Relaxed surfaces of Zn16TiSn7Si8As32 (P-4)

Miller indices refer to the conventional cell with roughly a = 11.4 Å, c = 11.3 Å. A slab's termination, or an adsorbate's site, needn't be the most stable one. Unless it was free, the lattice is the bulk crystal's, which may come from another functional.

A (110) slab (64 As, 16 Si, 14 Sn, 2 Ti and 32 Zn atoms), relaxed in r2SCAN with the first 64 atoms held:
128
Lattice="11.3567 0 0 0 16.1712 0 0 0 29.0248" pbc="T T F"
As 7.131 10.092 11.347
As 7.184 2.135 11.387
Zn 5.695 4.079 11.433
As 1.509 6.165 11.393
As 1.508 14.251 11.389
Zn 0 0 11.454
Sn 5.678 0 11.454
As 1.508 1.92 11.52
Sn 11.355 4.045 11.453
Zn 0 8.086 11.454
Ti 5.678 8.086 11.454
As 1.509 10.007 11.516
Zn 5.695 12.093 11.476
Sn 11.355 12.126 11.456
As 7.184 14.036 11.522
As 7.131 6.079 11.562
As 4.186 3.989 13.366
As 9.848 8.024 13.375
As 4.165 12.075 13.376
As 9.848 16.106 13.375
Si 2.848 2.032 13.476
Zn 8.521 2.025 13.468
Zn 2.872 6.088 13.463
Si 8.519 6.063 13.481
As 4.226 8.193 13.461
Si 2.837 10.112 13.477
Zn 8.485 10.094 13.452
Si 8.509 14.149 13.486
Zn 2.836 14.158 13.479
As 4.172 0.067 13.589
As 9.858 4.104 13.582
As 9.828 12.176 13.571
As 1.529 2.117 15.449
As 7.192 6.164 15.444
As 1.499 10.213 15.436
As 7.171 14.259 15.444
Sn 0.002 0.002 15.499
Zn 5.662 0.022 15.533
Zn 0.022 4.043 15.497
Sn 5.683 4.043 15.497
As 1.529 5.969 15.545
Sn 0.002 8.084 15.495
Zn 5.662 8.064 15.461
Sn 5.673 12.128 15.497
Zn 11.335 12.128 15.497
As 7.192 1.922 15.55
As 7.171 9.998 15.551
As 1.499 14.044 15.559
As 9.858 3.981 17.413
As 4.172 8.018 17.405
As 9.828 12.081 17.423
Zn 2.872 1.998 17.531
Si 8.519 2.023 17.514
Si 2.848 6.054 17.518
Zn 8.521 6.061 17.526
Zn 2.836 10.099 17.515
Si 8.509 10.108 17.508
Si 2.837 14.145 17.517
Zn 8.485 14.162 17.542
As 4.226 16.064 17.533
As 9.848 0.061 17.619
As 4.186 4.096 17.628
As 9.848 8.151 17.62
As 4.165 12.182 17.618
As 1.691 2.12 7.049
As 7.389 14.259 7.043
As 7.342 6.195 7.057
As 1.74 10.191 7.063
As 7.337 1.964 7.371
As 1.667 5.988 7.381
As 7.344 10.045 7.367
As 1.668 14.078 7.377
Sn 0.39 0.132 7.83
Sn 6.063 4.191 7.826
Sn 0.409 8.218 7.838
Sn 6.081 12.274 7.821
Zn 0.395 3.948 7.875
Zn 6.076 8.022 7.949
Zn 0.43 12.017 7.873
Zn 6.086 16.081 7.863
Zn 2.738 1.976 9.33
As 9.824 4.008 9.329
Zn 8.383 6.04 9.346
Zn 2.771 10.059 9.343
As 9.853 12.072 9.317
Zn 8.423 14.109 9.331
As 4.165 16.113 9.323
Si 8.504 2.028 9.408
Si 2.832 6.054 9.418
Si 8.51 10.111 9.406
Si 2.837 14.139 9.415
As 9.794 0.027 9.518
As 4.116 4.055 9.516
As 4.197 8 9.49
As 9.798 8.107 9.51
As 4.139 12.147 9.523
As 7.132 2.02 19.42
As 1.485 6.179 19.446
As 7.166 10.236 19.444
As 1.478 14.256 19.445
Ti 5.676 0.021 19.569
As 1.472 1.867 19.591
Sn 0.015 4.03 19.567
As 7.15 5.899 19.61
Sn 5.698 8.079 19.555
As 1.475 9.953 19.611
Sn 0.003 12.114 19.57
Zn 5.605 12.133 19.633
Zn 5.598 3.958 19.692
Zn 11.241 8.042 19.674
As 7.092 14.145 19.655
Zn 11.248 16.127 19.669
Si 3.305 2.096 21.013
Zn 3.304 14.04 21.02
Zn 8.909 1.973 21.11
Zn 3.246 6.013 21.114
Si 8.93 6.137 21.086
Zn 8.922 10.067 21.12
Si 3.269 10.175 21.079
Si 8.928 14.23 21.083
As 4.337 0.11 21.624
As 4.329 3.946 21.841
As 9.965 4.15 21.785
As 9.999 7.987 21.847
As 4.309 8.189 21.778
As 4.372 12.011 21.829
As 9.971 12.247 21.798
As 10.01 16.078 21.835

A (110) slab (64 As, 16 Si, 14 Sn, 2 Ti and 32 Zn atoms), relaxed in r2SCAN with the first 64 atoms held:
128
Lattice="11.3567 0 0 0 16.1712 0 0 0 29.0664" pbc="T T F"
As 7.192 6.164 11.447
As 1.499 10.213 11.439
As 7.171 14.259 11.447
Sn 0.002 0.002 11.502
Zn 5.662 0.022 11.536
As 1.529 2.117 11.452
Zn 0.022 4.043 11.5
Sn 5.683 4.043 11.5
As 1.529 5.969 11.548
Sn 0.002 8.084 11.498
Zn 5.662 8.064 11.464
Sn 5.673 12.128 11.5
Zn 11.335 12.128 11.5
As 7.192 1.922 11.553
As 7.171 9.998 11.554
As 1.499 14.044 11.562
As 9.858 3.981 13.416
As 4.172 8.018 13.408
As 9.828 12.081 13.426
Zn 2.872 1.998 13.534
Si 8.519 2.023 13.517
Si 2.848 6.054 13.521
Zn 8.521 6.061 13.529
Zn 2.836 10.099 13.518
Si 8.509 10.108 13.511
Si 2.837 14.145 13.52
Zn 8.485 14.162 13.545
As 4.226 16.064 13.536
As 9.848 0.061 13.622
As 4.186 4.096 13.631
As 9.848 8.151 13.623
As 4.165 12.182 13.621
As 7.131 2.007 15.436
Zn 0 0 15.543
Ti 5.678 0 15.543
Sn 11.355 4.041 15.545
As 1.508 6.165 15.477
Zn 0 8.086 15.543
Sn 5.678 8.086 15.543
As 7.184 10.221 15.475
Sn 11.355 12.13 15.541
Zn 5.695 12.164 15.521
As 1.509 14.25 15.482
As 1.509 1.921 15.604
Zn 5.695 4.007 15.565
As 7.184 5.951 15.61
As 1.508 10.006 15.609
As 7.131 14.165 15.65
As 4.226 0.107 17.55
Zn 8.485 2.009 17.541
As 4.165 3.989 17.465
As 9.848 8.02 17.463
As 4.186 12.075 17.455
As 9.848 16.11 17.464
Si 2.837 2.026 17.566
Zn 2.836 6.072 17.568
Si 8.509 6.063 17.575
Si 2.848 10.117 17.565
Zn 8.521 10.11 17.556
Si 8.519 14.148 17.569
Zn 2.872 14.173 17.552
As 9.828 4.091 17.66
As 4.172 8.153 17.678
As 9.858 12.19 17.67
As 7.383 2.088 7.08
As 1.749 6.171 7.089
As 1.716 14.248 7.083
As 1.669 1.939 7.432
Ti 5.632 8.072 7.393
As 7.044 9.935 7.384
As 1.687 10.032 7.431
As 7.353 14.037 7.414
As 7.031 6.12 7.667
Sn 6.068 0.1 7.879
Zn 6.052 3.872 7.908
Sn 0.426 4.188 7.856
Zn 0.435 7.982 7.904
Zn 6.036 12.038 7.933
Sn 0.406 12.263 7.866
Zn 0.404 16.059 7.911
As 9.863 8.038 9.344
Zn 8.432 1.998 9.37
As 4.15 3.985 9.378
Zn 2.802 6.097 9.389
Zn 8.427 10.044 9.405
As 4.129 12.078 9.396
Zn 2.727 14.121 9.383
As 9.841 16.115 9.366
Si 2.833 2.014 9.47
As 9.81 4.092 9.537
Si 8.51 6.094 9.469
As 4.234 8.141 9.454
Si 2.852 10.07 9.478
As 9.801 12.137 9.548
Si 8.509 14.137 9.472
As 4.124 0.015 9.588
As 1.484 2.144 19.496
As 7.163 6.178 19.511
As 1.495 10.227 19.499
As 7.179 14.262 19.51
As 7.142 1.854 19.648
Sn 5.693 4.029 19.612
Sn 0.021 8.08 19.609
Sn 5.707 12.116 19.607
As 1.491 14.004 19.628
Sn 0.021 16.165 19.606
Zn 11.223 3.992 19.715
As 1.465 5.903 19.654
Zn 5.564 8.04 19.735
As 7.162 9.946 19.658
Zn 11.257 12.089 19.719
Zn 5.548 16.1 19.673
Si 8.929 2.082 21.125
Si 3.248 6.131 21.137
Si 8.947 10.174 21.135
Si 3.268 14.223 21.117
Zn 3.249 1.98 21.159
Zn 8.933 6.014 21.173
Zn 3.252 10.063 21.172
Zn 8.943 14.099 21.175
As 9.993 0.11 21.834
As 4.304 4.155 21.838
As 9.995 8.194 21.838
As 4.312 12.244 21.83
As 9.999 3.931 21.897
As 4.317 7.982 21.904
As 10.023 12.024 21.896
As 4.339 16.077 21.867

A (101) slab (64 As, 16 Si, 14 Sn, 2 Ti and 32 Zn atoms), relaxed in r2SCAN with the first 64 atoms held:
128
Lattice="11.4348 0 0 0 16.1161 0 0 0 29.0347" pbc="T T F"
As 1.396 1.926 11.374
As 7.122 1.953 11.376
Zn 0 3.931 11.507
Zn 5.717 3.946 11.523
Si 5.724 7.987 11.523
Si 11.432 7.971 11.525
As 1.343 9.92 11.545
Ti 0 12.004 11.523
Sn 5.717 12.008 11.526
Zn 0.008 15.992 11.517
Zn 5.709 16.038 11.523
As 1.311 5.995 11.601
As 7.029 6.006 11.603
As 7.186 9.857 11.552
As 1.495 13.981 11.607
As 7.255 14.108 11.566
As 4.256 7.991 13.386
As 9.973 7.972 13.394
Sn 2.856 1.917 13.536
Sn 8.576 1.917 13.54
Zn 8.573 5.939 13.54
Zn 2.862 5.95 13.529
Zn 2.849 9.993 13.497
Zn 8.617 9.995 13.542
As 9.94 12.075 13.5
Si 2.863 14.005 13.54
Si 8.572 14.008 13.537
As 4.406 4.013 13.583
As 10.124 4.011 13.571
As 4.18 12.034 13.627
As 4.319 15.88 13.564
As 10.033 15.876 13.555
As 1.402 14.01 15.408
As 7.115 14.019 15.412
Si 0.002 3.921 15.547
Sn 0 7.944 15.548
Zn 11.427 11.972 15.511
As 1.315 1.947 15.634
Si 5.711 3.919 15.563
As 1.462 5.79 15.561
As 7.179 5.782 15.581
Sn 5.717 7.948 15.552
As 1.544 10.042 15.575
As 7.275 10.046 15.59
Zn 5.725 11.977 15.556
Zn 0 16.006 15.552
Zn 5.717 16.021 15.567
As 7.046 1.958 15.653
As 4.249 3.935 17.433
As 10.092 3.928 17.496
Zn 2.833 1.908 17.594
Zn 8.601 1.919 17.584
Zn 2.818 5.924 17.585
Zn 8.586 5.879 17.583
As 9.89 7.957 17.646
Si 2.851 9.947 17.555
Si 8.584 9.938 17.565
As 4.313 11.817 17.586
As 10.039 11.814 17.56
Sn 2.859 13.981 17.566
Sn 8.579 13.976 17.565
As 4.389 16.093 17.62
As 10.12 16.074 17.61
As 4.16 7.972 17.65
As 1.571 6.02 7.119
As 7.25 6.018 7.132
As 1.575 10.143 7.256
As 7.285 10.135 7.29
As 1.493 13.816 7.265
As 7.233 13.814 7.309
As 1.757 2.006 7.401
As 7.451 1.995 7.419
Zn 6.112 4.041 7.923
Zn 0.412 4.051 7.902
Zn 0.483 8.032 7.891
Zn 6.169 8.038 7.896
Si 6.116 11.903 8.029
Sn 0.345 16.022 7.956
Sn 6.057 16.009 8.007
Si 0.421 11.9 8.06
Sn 2.78 5.999 9.396
Sn 8.494 5.998 9.389
As 4.218 12.015 9.372
Zn 2.769 14.008 9.449
Si 2.853 1.982 9.491
Si 8.583 1.981 9.493
As 4.287 3.844 9.534
As 10.012 3.848 9.511
As 10.118 8.07 9.539
Zn 2.763 9.968 9.466
Zn 8.534 9.967 9.463
As 10.034 12.019 9.485
Zn 8.552 13.997 9.462
As 4.377 8.092 9.557
As 4.087 16.063 9.642
As 9.84 16.072 9.623
As 1.387 10.002 19.434
As 7.109 10.007 19.438
As 7.178 1.696 19.583
As 1.301 1.802 19.572
Sn 5.722 3.832 19.612
Ti 11.427 3.87 19.608
As 1.416 5.933 19.628
As 7.169 6.015 19.586
Zn 0.009 7.976 19.588
Zn 5.7 7.998 19.603
Zn 5.579 11.991 19.715
Zn 11.294 11.983 19.696
As 1.304 13.988 19.684
As 7.014 14.004 19.697
Si 11.387 15.949 19.658
Si 5.656 15.974 19.667
Si 3.224 5.909 21.019
Si 9.001 5.874 20.957
Zn 9.03 1.699 21.109
Zn 3.203 1.831 21.079
Sn 3.291 9.997 21.198
Sn 9.016 9.953 21.195
Zn 3.285 14.011 21.157
Zn 9.008 13.968 21.159
As 10.009 3.944 21.629
As 10.342 15.922 21.723
As 4.532 16.028 21.689
As 4.235 3.976 21.774
As 4.424 7.717 21.808
As 10.167 7.695 21.787
As 4.506 12.044 21.978
As 10.236 12.003 21.96

A (112) slab (96 As, 24 Si, 21 Sn, 3 Ti and 48 Zn atoms), relaxed in r2SCAN with the first 64 atoms held:
192
Lattice="16.1712 0 0 0 19.7607 0 0 0 27.5394" pbc="T T F"
Si 2.032 3.201 12.038
Si 10.112 3.196 12.029
Zn 14.158 3.197 12.027
As 14.165 10.713 11.997
Zn 2.009 13.039 12.018
Si 6.063 13.08 12.019
Zn 10.11 13.072 12.039
Si 14.148 13.081 12.03
As 6.165 0.727 12.139
As 14.251 0.723 12.142
As 1.92 0.831 12.066
As 10.007 0.827 12.069
Zn 6.088 3.204 12.065
As 2.007 10.537 12.12
As 10.221 10.601 12.141
As 5.951 10.711 12.063
As 4.091 13.907 13.049
As 0.067 4.055 13.057
As 12.19 13.933 13.067
As 3.989 3.881 13.196
As 12.075 3.876 13.173
As 8.193 3.981 13.175
Zn 8.064 6.443 13.2
Zn 0.022 6.502 13.159
Sn 4.043 6.485 13.197
Sn 12.128 6.479 13.189
As 8.02 13.758 13.179
As 16.11 13.759 13.178
Zn 4.043 16.35 13.176
Sn 8.087 16.365 13.194
Zn 12.128 16.375 13.211
Sn 16.169 16.362 13.196
Zn 14.162 9.768 14.315
As 14.259 7.296 14.445
As 1.922 7.395 14.401
As 9.998 7.383 14.384
Si 2.023 9.765 14.359
Zn 6.061 9.776 14.353
Si 10.108 9.755 14.354
As 5.958 17.274 14.385
As 14.055 17.28 14.417
Zn 2.013 19.643 14.354
Si 6.059 19.646 14.354
Zn 10.084 19.677 14.374
Si 14.14 19.652 14.362
As 6.164 7.308 14.463
As 2.127 17.173 14.455
As 10.202 17.202 14.472
As 4.096 0.731 15.383
As 12.182 0.751 15.394
As 0.061 10.615 15.386
As 8.151 10.615 15.386
As 16.104 0.561 15.511
As 7.978 0.696 15.481
Sn 0 3.173 15.517
Zn 4.079 3.165 15.542
Ti 8.086 3.173 15.517
Zn 12.093 3.201 15.518
As 12.081 10.443 15.482
As 3.981 10.451 15.512
Zn 0 13.054 15.517
Sn 4.041 13.054 15.514
Zn 8.086 13.054 15.517
Sn 12.13 13.051 15.516
As 6.81 7.131 7.432
As 14.906 7.094 7.409
As 1.233 7.269 7.37
As 9.323 7.288 7.418
As 2.775 17.024 7.427
As 10.868 17.02 7.44
As 5.288 17.194 7.426
As 13.38 17.179 7.414
Zn 6.002 9.337 7.935
Zn 1.975 19.235 7.934
Zn 10.06 19.232 7.935
Sn 0.047 3.344 7.978
Sn 8.114 3.34 7.981
Zn 14.081 9.288 7.979
Si 9.87 9.439 7.98
Sn 4.069 13.177 7.986
Sn 12.166 13.187 7.978
Si 5.828 19.349 7.979
Si 13.924 19.33 7.98
Si 1.751 9.396 8.081
As 7.902 0.563 8.415
As 15.99 0.562 8.414
As 3.969 0.932 8.422
As 12.068 0.915 8.415
As 3.838 10.406 8.414
As 11.938 10.416 8.443
As 8.011 10.779 8.427
As 16.076 10.745 8.498
Zn 12.232 3.256 9.135
Zn 8.187 13.115 9.145
Zn 4.134 3.278 9.155
Zn 0.077 13.097 9.182
As 14.332 4.115 9.736
Zn 1.996 6.523 9.729
Si 6.246 6.483 9.69
Zn 10.126 6.452 9.707
Si 14.352 6.483 9.686
As 2.181 13.984 9.732
As 10.287 13.987 9.745
Zn 6.098 16.345 9.711
Si 2.211 16.355 9.679
Si 10.317 16.357 9.695
Zn 14.181 16.352 9.702
As 1.972 4.028 9.8
As 10.068 3.973 9.783
As 6.242 4.114 9.766
As 6.024 13.865 9.78
As 14.093 13.878 9.794
As 12.273 7.299 10.643
As 4.181 7.329 10.662
As 0.15 17.201 10.655
As 8.254 17.2 10.656
Zn 4.015 9.792 10.84
Zn 0.003 19.656 10.838
Zn 8.086 19.655 10.838
As 8.108 7.179 10.948
As 16.121 7.381 10.948
Zn 12.161 9.742 10.873
Ti 0.005 9.843 10.861
Sn 8.071 9.778 10.919
As 4.066 17.083 10.931
Sn 4.032 19.68 10.907
Sn 12.114 19.682 10.907
As 12.173 17.087 10.951
Si 6.03 6.482 16.648
Si 14.103 6.475 16.634
Zn 14.327 16.727 16.608
As 6.092 4.104 16.672
As 14.039 4.093 16.736
Zn 2.044 6.411 16.695
Zn 10.12 6.373 16.678
As 10.04 14.011 16.736
Si 1.97 16.335 16.695
Zn 6.094 16.305 16.666
Si 10.112 16.381 16.671
As 10.081 3.881 16.755
As 2.131 3.954 16.794
As 6.162 13.845 16.828
As 1.913 13.954 16.794
As 14.265 13.829 16.887
As 16.094 7.195 17.735
As 3.964 17.161 17.719
As 8.025 7.183 17.755
As 12.167 7.209 17.787
As 4.101 7.268 17.783
As 12.172 17.079 17.825
As 8.181 17.164 17.794
Sn 4.114 0.079 17.936
Sn 12.234 0.084 17.945
Zn 12.093 9.731 17.863
Sn 0.093 9.843 17.911
Zn 3.941 9.794 17.945
Sn 8.098 9.832 17.927
Zn 16.107 19.661 17.917
Zn 8.033 19.753 17.883
As 0.076 17.021 18.073
Zn 9.658 12.765 18.839
Ti 14.332 15.499 18.839
Zn 2.539 12.733 18.902
Si 10.039 3.03 18.978
Si 1.908 3.059 18.992
Zn 6.106 3.079 19.029
Si 14.129 12.711 19.012
Si 5.968 12.931 19.05
Zn 14.228 3.088 19.056
As 1.908 0.709 19.213
As 10.018 0.678 19.215
As 14.048 10.419 19.224
As 5.943 10.581 19.195
As 10.216 10.489 19.273
As 6.194 0.667 19.397
As 14.275 0.687 19.404
As 2.083 10.434 19.415
Zn 4.031 15.572 19.425
Zn 7.631 5.644 19.552
Zn 15.781 5.727 19.584
Zn 11.574 15.621 19.691
Sn 4.861 5.762 19.846
Sn 8.951 15.6 19.772
Sn 12.989 5.778 19.908
As 3.84 3.488 20.366
As 11.93 3.481 20.383
As 8.276 3.582 20.449
As 7.858 13.405 20.448
As 0.153 3.645 20.465
As 4.204 13.557 20.504
As 15.408 14.03 20.516
As 12.924 13.882 20.696
